Relaxed structures: Fm-3m HoAs(100) on P63/mmc Ru(10-10)

2 cells of HoAs(100) on 3 of Ru(10-10), with [011] along [0001]; the film is strained by +4.7% and −0.7% in the plane and −0.3% along its normal. The learned potential PET-MAD placed the film on the substrate, for up to three pairs of terminations. DFT then relaxed up to 6 Å on each side of the interface, with the rest of the substrate held and the rest of the film rigid, and the same atoms of each slab alone.

The interface (8 As, 8 Ho and 30 Ru atoms), relaxed in r2SCAN+rVV10:
46
Lattice="0 4.2669 0 -8.0975 0 0 0 0 34.56" pbc="T T F"
Ru -8.097 3.196 6.842
Ru -5.397 3.196 6.842
Ru -2.698 3.196 6.842
Ru -6.746 1.063 7.504
Ru -4.047 1.063 7.504
Ru -1.348 1.063 7.504
Ru -6.749 3.199 9.028
Ru -4.05 3.199 9.028
Ru -1.35 3.199 9.028
Ru -5.399 1.065 9.797
Ru -2.699 1.065 9.797
Ru 0 1.065 9.797
Ru -5.399 3.2 11.382
Ru -2.7 3.2 11.382
Ru -0.001 3.2 11.382
Ru -6.75 1.066 12.145
Ru -4.049 1.066 12.134
Ru -1.348 1.066 12.145
Ru -6.748 3.199 13.724
Ru -4.049 3.2 13.702
Ru -1.351 3.199 13.724
Ru -5.399 1.066 14.484
Ru -2.7 1.066 14.484
Ru -0.001 1.066 14.523
Ru -5.394 3.199 15.972
Ru -2.705 3.199 15.972
Ru -0.001 3.2 16.038
Ru -6.768 1.066 16.755
Ru -4.049 1.067 16.803
Ru -1.33 1.065 16.755
As -0.001 1.065 18.903
Ho -6.034 3.199 18.935
Ho -2.064 3.199 18.935
As -4.05 1.065 19.182
Ho 0 1.065 21.841
As -6.089 3.199 21.845
As -2.008 3.199 21.845
Ho -4.049 1.065 21.909
As -4.05 1.065 24.697
As -0.001 1.065 24.697
Ho -6.071 3.199 24.728
Ho -2.022 3.199 24.728
Ho -4.05 1.067 27.51
Ho -0.001 1.067 27.51
As -6.072 3.199 27.651
As -2.023 3.199 27.651

The strained slab of Fm-3m HoAs(100) alone (8 As and 8 Ho atoms), relaxed in r2SCAN+rVV10:
16
Lattice="0 4.2669 0 -8.0975 0 0 0 0 22.4" pbc="T T F"
As -8.093 1.066 6.856
As -4.045 1.066 6.856
Ho -6.069 3.2 7.019
Ho -2.021 3.2 7.019
Ho -8.093 1.065 9.757
Ho -4.044 1.065 9.757
As -6.069 3.199 9.803
As -2.02 3.199 9.803
As -8.093 1.063 12.632
As -4.045 1.063 12.632
Ho -6.066 3.197 12.663
Ho -2.017 3.197 12.663
Ho -8.093 1.065 15.445
Ho -4.045 1.065 15.445
As -6.067 3.197 15.586
As -2.018 3.197 15.586
